Relaxed structures from a DFT study of Si on Ga's site next to a vacancy of In in InGaZnO4 (P2/m)

They can include metastable forms and reference structures, such as a clean host or a free molecule. Learned potentials proposed many of the starting structures, and made any amorphous part.

A periodic cell (Ga23In23O96SiZn24, charge -1, net moment 1 μB), relaxed in HSEsol:
167
Lattice="-9.4319 3.2695 -8.5301 -1.9852 -9.8084 8.5301 -7.6937 6.5389 8.5301" pbc="T T T"
O -11.34 4.841 -5.366
O -8.55 3.264 -5.262
In -7.59 1.668 -4.16
In -10.407 3.189 -4.161
O -6.601 0.002 -3.248
O -12.31 3.277 -3.207
O -9.354 -1.806 -3.073
O -9.333 1.793 -3.041
Zn -12.328 -0.022 -1.292
Zn -6.613 -0.018 -1.269
Zn -12.36 3.271 -1.253
Zn -6.624 3.266 -1.27
Zn -12.359 6.54 -1.303
Ga -9.473 -1.644 -1.234
Ga -9.459 1.626 -1.202
Ga -3.755 1.602 -1.203
Ga -9.487 4.905 -1.209
Ga -15.211 8.184 -1.241
O -10.405 -3.283 -0.953
O -4.645 -0.052 -0.977
O -10.366 -0.008 -0.965
O -10.4 3.276 -0.951
O -7.63 -1.631 -0.865
O -13.362 1.641 -0.855
O -13.384 4.92 -0.884
O -7.601 1.616 -0.845
O -9.486 -4.944 0.939
O -9.449 1.632 0.945
O -3.768 1.6 0.94
O -15.24 4.942 0.91
O -9.468 4.926 0.929
O -15.197 8.164 0.914
O -6.727 -3.283 1.025
O -9.461 -1.653 0.953
O -3.521 -1.64 1.017
O -12.447 -0.018 1.045
O -6.719 3.278 1.049
O -12.454 -3.33 1.085
O -1.143 -0.234 1.063
O -6.68 -0.029 1.061
O -12.474 3.287 1.068
O -12.466 6.549 1.053
Ga -7.649 -4.912 1.235
Ga -13.346 -1.666 1.224
Ga -7.632 -1.645 1.237
Ga -13.359 1.621 1.214
Ga -7.606 1.617 1.216
Ga -13.396 4.919 1.228
Zn -16.297 6.576 1.161
Zn -10.506 -6.569 1.316
Zn -10.481 -3.285 1.295
Zn -4.754 -3.244 1.287
Zn -4.727 -0.051 1.342
Zn -10.478 -0.012 1.28
Zn -10.484 3.274 1.265
Si -1.961 -1.618 1.53
O -2.025 -1.489 3.138
O -7.616 1.61 3.143
O -7.63 4.916 3.135
O -16.081 6.54 3.146
O -7.645 -4.91 3.156
O -4.836 -3.246 3.229
O -13.347 -1.65 3.162
O -7.643 -1.639 3.169
O -13.36 1.61 3.152
O -10.526 3.271 3.237
O -13.422 4.917 3.152
O -10.531 6.566 3.244
O -13.389 8.194 3.171
O -10.515 -3.275 3.273
O -10.531 -0.008 3.269
O -4.798 -0.036 3.306
O -4.79 3.246 3.272
O -16.213 3.264 3.269
In -12.406 -3.297 4.246
In -9.554 1.627 4.217
In -12.424 3.257 4.197
In -6.688 3.268 4.217
In -9.558 4.917 4.228
In -12.432 6.556 4.214
In -6.686 -6.529 4.297
In -9.557 -4.907 4.268
In -3.778 -4.859 4.256
In -6.682 -3.277 4.274
In -3.819 -1.681 4.346
In -15.258 -1.647 4.264
In -9.55 -1.638 4.275
In -12.41 -0.007 4.283
In -6.695 -0.012 4.286
In -15.282 1.63 4.282
In -3.829 1.603 4.274
In -15.286 4.867 4.375
O -8.576 3.258 5.181
O -2.882 -6.559 5.287
O -8.558 -6.505 5.296
O -14.29 -3.287 5.263
O -8.582 -3.273 5.269
O -14.303 -0.012 5.269
O -8.599 0.019 5.277
O -14.252 3.223 5.289
O -11.519 4.907 5.273
O -5.749 -8.201 5.402
O -11.466 -4.892 5.403
O -5.771 -4.914 5.393
O -3.121 -3.284 5.376
O -11.473 -1.649 5.375
O -5.795 -1.629 5.407
O -17.19 1.623 5.386
O -11.452 1.659 5.389
O -5.761 1.654 5.388
Zn -8.662 3.297 7.119
Zn -2.916 -6.569 7.236
Zn -8.619 -3.267 7.234
Zn -14.343 -0.001 7.239
Ga -11.441 4.905 7.161
Zn -8.635 6.508 7.158
Ga -5.741 -4.916 7.305
Ga -11.475 -1.626 7.302
Ga -5.759 -1.642 7.322
Zn -8.63 0.022 7.255
Ga -17.196 1.637 7.301
Ga -5.781 1.638 7.303
Ga -11.474 1.661 7.318
Zn -14.337 3.27 7.255
O -9.648 4.903 7.343
O -6.638 -6.567 7.529
O -12.387 -3.262 7.529
O -6.656 -3.286 7.526
O -18.119 -0.003 7.538
O -12.378 0.011 7.465
O -6.66 0.003 7.501
O -12.358 3.334 7.546
O -6.726 3.281 7.533
O -9.633 -4.908 7.632
O -15.368 -1.64 7.61
O -9.642 -1.632 7.597
O -15.361 1.632 7.626
O -3.9 -8.233 7.689
O -3.921 -4.957 7.686
O -9.619 1.703 7.672
O -11.457 -1.604 9.438
O -11.511 1.641 9.376
O -5.756 -4.913 9.476
O -8.72 -3.25 9.546
O -5.769 -1.63 9.459
O -14.437 -0.012 9.549
O -8.709 0.025 9.479
Ga -9.617 -4.892 9.741
Ga -9.617 -1.604 9.75
O -8.877 3.505 9.655
Ga -3.926 -8.238 9.779
Zn -6.746 -6.551 9.83
Zn -6.76 -3.275 9.828
Zn -12.472 -3.248 9.807
Ga -15.353 -1.632 9.77
Zn -6.769 0.005 9.847
Ga -9.679 1.654 9.759
Zn -12.478 0.013 9.856
O -9.747 1.476 11.578
O -9.606 -1.61 11.662
O -6.792 -3.283 11.8
O -12.525 0.016 11.811
In -8.683 -3.24 12.764
In -11.524 -1.605 12.762
In -8.692 0.112 12.789
O -10.568 -3.251 13.734
O -7.759 -4.909 13.906

A periodic cell (Ga23In23O96SiZn24, charge -2), relaxed in HSEsol:
167
Lattice="-9.4319 3.2695 -8.5301 -1.9852 -9.8084 8.5301 -7.6937 6.5389 8.5301" pbc="T T T"
O -11.348 4.838 -5.359
O -8.572 3.278 -5.283
In -7.636 1.592 -4.241
In -10.405 3.179 -4.161
O -6.556 0.002 -3.22
O -12.31 3.268 -3.204
O -9.337 -1.861 -3.043
O -9.317 1.843 -3.009
Zn -12.326 -0.03 -1.29
Zn -6.61 -0.017 -1.278
Zn -6.638 3.243 -1.313
Zn -12.35 6.542 -1.296
Ga -9.472 -1.649 -1.228
Ga -9.453 1.631 -1.191
Ga -3.759 1.601 -1.2
Zn -12.356 3.264 -1.248
Ga -9.483 4.902 -1.21
Ga -15.207 8.18 -1.208
O -4.638 -0.054 -0.952
O -10.364 -0.008 -0.961
O -10.417 -3.285 -0.929
O -13.366 1.63 -0.861
O -10.399 3.283 -0.929
O -13.367 4.917 -0.906
O -7.63 -1.622 -0.834
O -7.597 1.611 -0.815
O -9.477 -4.943 0.935
O -15.218 4.911 0.866
O -9.46 4.931 0.936
O -15.173 8.188 0.866
O -6.725 -3.28 1.042
O -9.466 -1.653 0.969
O -3.524 -1.648 1.02
O -12.45 -0.025 1.044
O -9.45 1.63 0.958
O -3.773 1.606 0.951
O -12.468 3.274 1.048
O -12.455 6.551 1.021
O -12.461 -3.333 1.099
O -1.153 -0.238 1.064
O -6.678 -0.028 1.089
O -6.72 3.278 1.072
Ga -7.643 -4.905 1.231
Ga -13.354 -1.67 1.23
Ga -7.632 -1.643 1.239
Ga -13.36 1.618 1.211
Ga -7.604 1.616 1.229
Ga -13.383 4.916 1.22
Zn -10.505 -6.574 1.303
Zn -10.483 -3.291 1.296
Zn -4.759 -3.242 1.286
Zn -4.724 -0.054 1.346
Zn -10.48 -0.012 1.285
Zn -10.481 3.277 1.271
Zn -16.229 6.572 1.326
Si -1.96 -1.63 1.533
O -2.038 -1.488 3.138
O -13.361 1.612 3.145
O -13.365 4.906 3.125
O -7.628 4.917 3.149
O -13.334 8.207 3.147
O -7.647 -4.914 3.154
O -4.839 -3.251 3.231
O -13.354 -1.646 3.167
O -7.647 -1.64 3.177
O -7.619 1.613 3.159
O -16.234 3.253 3.246
O -10.522 3.27 3.242
O -16.012 6.547 3.186
O -10.526 6.564 3.246
O -10.517 -3.282 3.274
O -10.534 -0.007 3.273
O -4.799 -0.036 3.313
O -4.792 3.25 3.29
In -12.407 -3.299 4.244
In -9.557 1.631 4.229
In -12.434 3.271 4.194
In -6.689 3.269 4.245
In -9.558 4.916 4.241
In -12.438 6.555 4.209
In -6.699 -6.545 4.296
In -9.564 -4.932 4.265
In -3.788 -4.866 4.257
In -6.69 -3.286 4.27
In -3.821 -1.686 4.348
In -15.262 -1.638 4.287
In -9.554 -1.645 4.274
In -12.414 0 4.281
In -6.697 -0.013 4.294
In -3.832 1.601 4.292
In -15.287 1.657 4.281
In -15.334 4.949 4.281
O -14.275 3.274 5.25
O -8.58 3.258 5.201
O -8.584 -6.552 5.262
O -2.885 -6.562 5.292
O -14.284 -3.283 5.265
O -8.59 -3.289 5.267
O -14.303 0.01 5.267
O -8.607 0.012 5.278
O -11.509 4.91 5.279
O -5.737 -8.203 5.41
O -11.47 -4.888 5.404
O -5.782 -4.924 5.394
O -3.128 -3.294 5.379
O -11.476 -1.646 5.372
O -5.799 -1.641 5.403
O -17.194 1.623 5.388
O -5.762 1.646 5.398
O -11.461 1.667 5.386
Zn -2.921 -6.573 7.238
Zn -8.624 -3.278 7.233
Zn -14.34 0.017 7.241
Zn -14.35 3.297 7.205
Zn -8.638 3.304 7.158
Ga -11.442 4.905 7.163
Zn -8.639 6.509 7.166
Ga -5.751 -4.925 7.306
Ga -5.763 -1.65 7.319
Ga -11.472 -1.624 7.3
Zn -8.634 0.022 7.257
Ga -17.198 1.642 7.301
Ga -5.78 1.639 7.331
Ga -11.474 1.669 7.317
O -9.65 4.903 7.346
O -6.653 -6.572 7.527
O -12.373 -3.261 7.529
O -6.661 -3.294 7.524
O -18.126 0.008 7.534
O -12.37 0.014 7.458
O -6.665 -0.011 7.486
O -12.371 3.337 7.537
O -6.714 3.279 7.534
O -9.627 -4.925 7.63
O -15.348 -1.629 7.582
O -9.641 -1.639 7.593
O -15.359 1.657 7.612
O -3.905 -8.232 7.7
O -3.93 -4.963 7.689
O -9.621 1.704 7.663
O -11.456 -1.598 9.438
O -11.508 1.649 9.371
O -5.764 -4.918 9.479
O -8.722 -3.251 9.546
O -5.771 -1.641 9.452
O -14.425 0.004 9.524
O -8.715 0.027 9.471
O -8.878 3.501 9.648
Ga -3.931 -8.244 9.789
Zn -6.754 -6.553 9.846
Ga -9.613 -4.896 9.753
Zn -6.763 -3.278 9.838
Zn -12.468 -3.245 9.811
Ga -15.338 -1.625 9.766
Ga -9.617 -1.602 9.756
Zn -6.77 0.003 9.833
Ga -9.671 1.669 9.76
Zn -12.472 0.022 9.859
O -9.771 1.454 11.573
O -9.609 -1.615 11.665
O -6.792 -3.279 11.807
O -12.529 0.016 11.812
In -8.682 -3.24 12.778
In -11.527 -1.607 12.763
In -8.692 0.119 12.791
O -10.57 -3.248 13.741
O -7.76 -4.902 13.921
